Relaxed surfaces of Ag (C2/m)

Miller indices refer to the conventional cell with roughly a = 46.4 Å, b = 2.9 Å, c = 9.8 Å, beta = 91.5°. A slab's termination, or an adsorbate's site, needn't be the most stable one. Unless it was free, the lattice is the bulk crystal's, which may come from another functional.

A (31-1) slab (Ag144), relaxed in PBEsol:
144
Lattice="10.2569 0 0 -1.8089 23.5091 0 0 0 25.0008" pbc="T T F"
Ag 8.362 3.139 7.323
Ag -0.315 5.474 7.335
Ag 1.26 7.812 7.414
Ag 2.829 10.17 7.479
Ag 4.405 12.551 7.532
Ag 5.976 14.936 7.599
Ag 7.542 17.302 7.691
Ag -1.131 19.637 7.787
Ag 7.178 5.575 7.917
Ag 0.47 21.936 7.881
Ag 5.629 3.201 7.983
Ag 8.757 7.93 7.984
Ag 0.083 10.287 8.057
Ag 1.665 12.651 8.126
Ag 3.236 15.036 8.181
Ag 4.803 17.425 8.25
Ag 6.38 19.803 8.423
Ag 8.03 22.131 8.513
Ag 1.258 0.914 8.577
Ag 4.424 5.611 8.597
Ag 6.003 8.013 8.63
Ag 2.892 3.197 8.651
Ag 7.59 10.396 8.689
Ag 9.175 12.761 8.763
Ag 0.497 15.125 8.83
Ag 2.063 17.508 8.884
Ag 3.632 19.884 9.031
Ag 8.713 1.076 9.168
Ag 0.142 3.371 9.19
Ag 1.707 5.711 9.251
Ag 3.288 8.077 9.314
Ag 4.862 10.474 9.364
Ag 6.438 12.859 9.427
Ag 8.02 15.222 9.499
Ag -0.657 17.576 9.588
Ag 0.938 19.958 9.687
Ag 7.549 3.489 9.925
Ag 9.165 5.87 9.976
Ag 0.496 8.227 10.058
Ag 2.076 10.596 10.125
Ag 3.655 12.989 10.18
Ag 5.226 15.382 10.242
Ag 6.803 17.75 10.338
Ag 8.388 20.11 10.431
Ag -0.134 22.454 10.52
Ag 4.811 3.538 10.629
Ag 6.375 5.999 10.625
Ag 7.961 8.376 10.681
Ag -0.716 10.745 10.756
Ag 0.874 13.112 10.829
Ag 2.452 15.509 10.879
Ag 4.033 17.92 10.957
Ag 5.571 20.363 11.04
Ag 7.21 22.608 11.134
Ag 0.459 1.374 11.221
Ag 2.063 3.635 11.299
Ag 3.616 6.041 11.335
Ag 5.191 8.468 11.385
Ag 6.773 10.857 11.44
Ag 8.358 13.231 11.516
Ag -0.312 15.593 11.591
Ag 1.276 17.979 11.653
Ag 2.833 20.456 11.696
Ag 7.813 1.504 11.842
Ag 9.531 3.832 11.916
Ag 0.87 6.174 12.002
Ag 2.458 8.551 12.083
Ag 4.027 10.957 12.138
Ag 5.608 13.352 12.197
Ag 7.19 15.723 12.27
Ag 8.78 18.081 12.35
Ag 0.134 20.466 12.416
Ag 6.721 3.963 12.585
Ag 8.332 6.348 12.651
Ag -0.335 8.706 12.73
Ag 1.247 11.077 12.804
Ag 2.828 13.472 12.862
Ag 4.397 15.879 12.918
Ag 5.984 18.256 12.999
Ag 7.58 20.598 13.085
Ag -0.959 22.925 13.159
Ag 4.021 3.973 13.305
Ag 5.579 6.451 13.347
Ag 7.166 8.836 13.409
Ag 8.753 11.199 13.484
Ag 0.082 13.572 13.561
Ag 1.664 15.961 13.616
Ag 3.238 18.388 13.666
Ag 4.791 20.794 13.702
Ag 6.396 23.055 13.78
Ag 9.901 1.821 13.867
Ag 1.283 4.066 13.961
Ag 2.822 6.51 14.044
Ag 4.403 8.921 14.122
Ag 5.98 11.317 14.172
Ag 7.57 13.684 14.245
Ag -1.106 16.054 14.319
Ag 0.479 18.431 14.376
Ag 2.043 20.891 14.372
Ag 6.989 1.976 14.481
Ag 8.723 4.32 14.57
Ag 0.051 6.679 14.663
Ag 1.628 9.048 14.759
Ag 3.2 11.44 14.821
Ag 4.778 13.834 14.876
Ag 6.359 16.202 14.943
Ag 7.946 18.559 15.025
Ag -0.694 20.94 15.075
Ag 5.917 4.471 15.313
Ag 7.512 6.853 15.413
Ag 9.091 9.207 15.502
Ag 0.416 11.57 15.574
Ag 1.993 13.956 15.636
Ag 3.566 16.353 15.687
Ag 5.148 18.719 15.75
Ag 6.712 21.058 15.811
Ag 8.398 23.354 15.833
Ag 3.222 4.546 15.97
Ag 4.791 6.921 16.117
Ag 6.357 9.305 16.171
Ag 7.936 11.669 16.237
Ag -0.735 14.034 16.312
Ag 3.962 21.232 16.35
Ag 7.405 0.006 16.424
Ag 0.851 16.417 16.371
Ag 2.431 18.819 16.403
Ag 9.082 2.299 16.488
Ag 0.474 4.626 16.578
Ag 2.052 7.004 16.751
Ag 3.619 9.394 16.82
Ag 5.189 11.778 16.874
Ag 6.771 14.142 16.943
Ag 8.354 16.499 17.017
Ag 1.226 21.228 17.018
Ag 6.384 2.493 17.12
Ag -0.323 18.854 17.084
Ag 7.985 4.793 17.214
Ag 9.569 7.127 17.31
Ag 0.878 9.494 17.402
Ag 2.45 11.878 17.469
Ag 4.026 14.259 17.522
Ag 5.595 16.617 17.587
Ag 7.169 18.955 17.666
Ag -1.507 21.29 17.677
